Relaxed structures from a DFT study of these cases:
- CF3C2H4SH adsorbed on methylated amorphous SiO2 (a model of SiOCH), with 2.8 Si-CH3 and 1.4 OH per nm²
- the reaction CF3C2H4SH → C3H4F3S* + H* (by S-H scission, opening one of the surface's Si-O bonds) on methylated amorphous SiO2 (a model of SiOCH), with 2.8 Si-CH3 and 1.4 OH per nm²
- the reaction OH* + CF3C2H4SH → C3H4F3S* + H2O on methylated amorphous SiO2 (a model of SiOCH), with 2.8 Si-CH3 and 1.4 OH per nm²

They can include metastable forms and reference structures, such as a clean host or a free molecule. Learned potentials proposed many of the starting structures, and made any amorphous part.

A slab (C4H20O56Si29), relaxed in r2SCAN+rVV10 with the first 34 atoms held:
109
Lattice="12.0481 0 0 -0.1842 12.0409 0 0 0 30" pbc="T T F"
H 6.495 8.504 6
H 1.397 2.37 6.221
H 5.891 4.253 6.189
H 11.44 11.547 6.235
O 0.269 11.591 6.618
O 0.771 2.226 6.933
O 8.161 3.645 7.092
H 10.633 4.226 7.212
Si 6.606 3.958 7.436
Si 6.571 8.685 7.449
Si 0.771 0.764 7.654
O 7.192 10.182 7.744
H 2.94 4.14 7.884
Si 9.444 3.98 8.027
O 5.941 2.668 8.148
O 7.549 7.546 8.092
O 5.076 8.57 8.086
O 2.237 0.405 8.21
O 6.488 5.182 8.481
O 9.145 0.083 8.704
O 11.695 0.874 8.784
O 9.067 5.368 8.81
O 3.884 10.753 8.875
O 9.703 2.679 8.951
Si 7.654 6.183 8.968
Si 7.948 10.878 9.001
Si 3.326 0.06 9.346
Si 10.2 1.178 9.301
Si 4.285 9.267 9.312
O 8.806 9.659 9.647
O 2.968 8.441 9.835
O 6.863 11.426 10.101
O 5.329 9.28 10.562
O 2.308 11.819 10.685
Si 3.015 4.298 9.331
O 3.014 5.893 9.467
O 4.473 1.163 9.661
Si 5.366 2.513 9.668
O 4.384 3.744 9.991
O 1.801 3.601 10.152
O 7.307 6.462 10.516
Si 2.851 7.023 10.579
O 6.537 2.623 10.806
O 10.322 1.087 10.904
Si 9.204 9.481 11.212
O 1.408 6.792 11.287
O 11.727 3.259 11.543
O 10.681 10.028 11.479
O 4.135 7.032 11.583
Si 1.299 3.315 11.668
O 9.02 7.968 11.72
Si 7.092 11.466 11.714
Si 10.465 2.334 11.927
O 9.038 3.156 11.868
Si 4.968 8.401 11.919
Si 7.577 2.412 12.034
Si 7.675 7.091 11.951
Si 2.006 0.293 12.134
O 7.931 0.846 12.072
O 8.178 10.352 12.096
O 1.967 1.929 12.214
O 0.315 11.833 12.335
O 6.409 7.963 12.517
O 1.682 4.575 12.645
Si 1.154 6.124 12.75
O 5.861 11.262 12.739
Si 11.432 10.607 12.785
O 3.976 9.246 12.869
O 8.007 5.962 13.034
O 11.692 6.13 13.349
O 0.265 9.356 13.296
O 2.739 11.615 13.259
O 10.752 1.821 13.419
O 7.066 2.766 13.533
O 1.925 7.172 13.74
H 9.202 3.881 13.763
O 10.391 11.243 13.874
Si 3.353 10.278 13.959
Si 1.131 8.48 14.352
Si 5.963 11.243 14.405
Si 10.312 0.692 14.495
O 9.151 4.275 14.644
Si 8.495 5.775 14.578
H 7.086 9.122 14.672
H 8.282 10.406 14.745
O 6.224 0.726 14.918
O 8.778 1.043 14.86
Si 7.363 1.874 14.905
Si 11.3 6.481 14.93
O 2.264 9.497 14.882
O 4.532 10.711 14.948
O 9.709 6.802 14.963
C 7.275 10.13 15.045
H 6.21 5.504 15.41
O 0.06 7.847 15.387
H 11.449 4.157 15.684
C 7.088 6.073 15.719
H 6.828 7.133 15.693
O 11.247 0.756 15.814
C 11.839 5.112 16.036
H 0.882 5.063 16.058
H 7.223 10.109 16.136
H 11.126 1.495 16.413
C 7.183 2.786 16.485
H 6.273 3.385 16.492
H 8.031 3.427 16.709
H 7.326 5.817 16.752
H 11.495 5.279 17.059
H 7.086 2.037 17.274

A slab (C7F3H23O55SSi29), relaxed in r2SCAN+rVV10 with the first 34 atoms held:
118
Lattice="12.0481 0 0 -0.1842 12.0409 0 0 0 30" pbc="T T F"
H 6.495 8.504 6
H 1.397 2.37 6.221
H 5.891 4.253 6.189
H 11.44 11.547 6.235
O 0.269 11.591 6.618
O 0.771 2.226 6.933
O 8.161 3.645 7.092
H 10.633 4.226 7.212
Si 6.606 3.958 7.436
Si 6.571 8.685 7.449
Si 0.771 0.764 7.654
O 7.192 10.182 7.744
H 2.94 4.14 7.884
Si 9.444 3.98 8.027
O 5.941 2.668 8.148
O 7.549 7.546 8.092
O 5.076 8.57 8.086
O 2.237 0.405 8.21
O 6.488 5.182 8.481
O 9.145 0.083 8.704
O 11.695 0.874 8.784
O 9.067 5.368 8.81
O 3.884 10.753 8.875
O 9.703 2.679 8.951
Si 7.654 6.183 8.968
Si 7.948 10.878 9.001
Si 3.326 0.06 9.346
Si 10.2 1.178 9.301
Si 4.285 9.267 9.312
O 8.806 9.659 9.647
O 2.968 8.441 9.835
O 6.863 11.426 10.101
O 5.329 9.28 10.562
O 2.308 11.819 10.685
Si 3.009 4.297 9.332
O 3.002 5.891 9.471
O 4.473 1.164 9.664
Si 5.365 2.517 9.668
O 4.379 3.745 9.989
O 1.797 3.593 10.152
O 7.308 6.467 10.516
Si 2.848 7.024 10.582
O 6.544 2.642 10.795
O 10.322 1.082 10.904
Si 9.201 9.486 11.214
O 1.409 6.796 11.298
O 10.68 10.034 11.481
O 11.729 3.246 11.559
O 4.139 7.029 11.578
Si 1.301 3.311 11.671
O 9.018 7.974 11.723
Si 7.089 11.471 11.714
Si 10.472 2.315 11.943
O 9.049 3.146 11.894
Si 4.97 8.399 11.916
Si 7.572 2.421 12.032
Si 7.675 7.094 11.953
Si 2.011 0.293 12.134
O 7.92 0.856 12.055
O 8.183 10.365 12.099
O 1.974 1.926 12.218
O 0.321 11.83 12.338
O 6.41 7.968 12.518
O 1.689 4.572 12.642
O 5.863 11.264 12.743
Si 1.158 6.117 12.758
Si 11.447 10.596 12.782
O 3.972 9.247 12.859
O 8.003 5.962 13.031
O 0.287 9.344 13.273
O 2.739 11.618 13.266
O 10.778 1.777 13.427
O 11.696 6.126 13.356
O 7.036 2.78 13.52
H 9.215 3.893 13.726
O 1.934 7.158 13.752
O 10.431 11.22 13.911
Si 3.358 10.275 13.954
Si 1.14 8.469 14.346
Si 5.96 11.257 14.411
Si 10.286 0.674 14.511
O 9.166 4.271 14.615
Si 8.498 5.765 14.573
H 7.054 9.135 14.741
H 8.278 10.395 14.731
O 8.736 1.029 14.768
O 6.191 0.746 14.914
Si 7.342 1.885 14.888
Si 11.297 6.482 14.937
O 2.264 9.497 14.871
O 4.535 10.704 14.945
O 9.705 6.802 14.955
C 7.273 10.154 15.065
H 6.225 5.452 15.42
O 0.046 7.865 15.372
C 7.092 6.042 15.72
H 6.807 7.095 15.689
H 11.465 4.167 15.762
H 1.116 11.967 15.829
H 0.886 5.105 16.089
C 11.842 5.142 16.068
H -0.136 10.726 16.084
H 7.245 10.18 16.157
S 11.199 0.908 16.399
C 7.24 2.77 16.489
C 0.274 11.665 16.452
H 6.327 3.361 16.568
H 8.099 3.406 16.68
H 7.341 5.798 16.753
H 11.505 5.338 17.089
H 7.199 1.998 17.262
F 2.922 10.88 17.433
F 1.464 9.298 17.712
C 0.697 11.532 17.908
C 1.811 10.538 18.107
H 1.235 0.446 18.3
H -0.144 11.208 18.523
F 2.149 10.455 19.411

A slab (C7F3H23O55SSi29), relaxed in r2SCAN+rVV10 with the first 34 atoms held:
118
Lattice="12.0481 0 0 -0.1842 12.0409 0 0 0 30" pbc="T T F"
H 6.495 8.504 6
H 1.397 2.37 6.221
H 5.891 4.253 6.189
H 11.44 11.547 6.236
O 0.269 11.59 6.618
O 0.771 2.226 6.933
O 8.161 3.645 7.092
H 10.634 4.226 7.212
Si 6.606 3.958 7.436
Si 6.571 8.685 7.449
Si 0.771 0.764 7.654
O 7.192 10.182 7.744
H 2.94 4.14 7.884
Si 9.444 3.98 8.027
O 5.941 2.668 8.148
O 7.549 7.546 8.092
O 5.076 8.57 8.086
O 2.237 0.405 8.21
O 6.488 5.182 8.481
O 9.145 0.083 8.704
O 11.695 0.874 8.784
O 9.067 5.368 8.81
O 3.884 10.753 8.875
O 9.703 2.679 8.951
Si 7.654 6.183 8.968
Si 7.948 10.878 9.001
Si 3.326 0.06 9.347
Si 10.2 1.178 9.301
Si 4.285 9.267 9.312
O 8.806 9.659 9.647
O 2.968 8.441 9.835
O 6.863 11.426 10.101
O 5.329 9.28 10.562
O 2.308 11.819 10.685
Si 3.011 4.298 9.331
O 3.004 5.892 9.464
O 4.472 1.165 9.664
Si 5.364 2.517 9.668
O 4.38 3.747 9.989
O 1.801 3.597 10.155
O 7.311 6.467 10.517
Si 2.85 7.022 10.579
O 6.538 2.636 10.801
O 10.323 1.086 10.905
Si 9.205 9.486 11.213
O 1.41 6.792 11.292
O 10.682 10.041 11.48
O 11.73 3.252 11.555
O 4.142 7.024 11.574
Si 1.302 3.315 11.672
O 9.02 7.974 11.723
Si 7.089 11.464 11.714
Si 10.465 2.328 11.933
O 9.039 3.15 11.88
Si 4.966 8.398 11.915
Si 7.569 2.416 12.035
Si 7.675 7.096 11.954
Si 2.017 0.294 12.136
O 7.918 0.85 12.06
O 8.186 10.362 12.097
O 1.972 1.929 12.223
O 0.325 11.837 12.347
O 6.407 7.969 12.518
O 1.683 4.575 12.65
O 5.861 11.241 12.737
Si 1.156 6.124 12.755
O 3.951 9.238 12.849
Si 11.436 10.612 12.788
O 8.001 5.967 13.037
O 0.265 9.354 13.289
O 2.75 11.619 13.267
O 10.759 1.806 13.425
O 11.693 6.132 13.351
O 7.048 2.768 13.529
H 9.197 3.883 13.741
O 1.926 7.173 13.745
O 10.415 11.252 13.895
Si 3.355 10.268 13.953
Si 1.127 8.479 14.35
Si 5.962 11.234 14.404
Si 10.271 0.702 14.508
O 9.157 4.271 14.626
Si 8.493 5.765 14.58
H 8.285 10.377 14.706
O 8.716 0.988 14.8
H 7.06 9.118 14.754
O 6.177 0.725 14.896
H 1.009 1.638 14.901
Si 7.325 1.863 14.895
Si 11.296 6.48 14.933
O 2.251 9.509 14.88
O 4.545 10.661 14.94
O 9.706 6.796 14.965
C 7.285 10.141 15.058
H 6.216 5.468 15.43
O 0.05 7.854 15.382
F 3.41 2.537 15.459
H 1.334 0.094 15.723
C 7.092 6.045 15.732
H 6.819 7.102 15.718
C 0.935 1.101 15.848
H 11.423 4.164 15.762
H 0.902 5.054 15.984
C 11.86 5.123 16.041
H 7.273 10.184 16.15
S 11.224 1.01 16.36
C 7.201 2.757 16.488
H 6.304 3.374 16.531
F 3.738 0.733 16.618
C 3.16 1.944 16.646
H 8.074 3.369 16.697
H 7.345 5.783 16.759
C 1.687 1.853 16.937
H 1.3 2.868 17.038
H 11.598 5.336 17.08
H 7.109 1.997 17.268
F 3.799 2.67 17.589
H 1.579 1.352 17.901
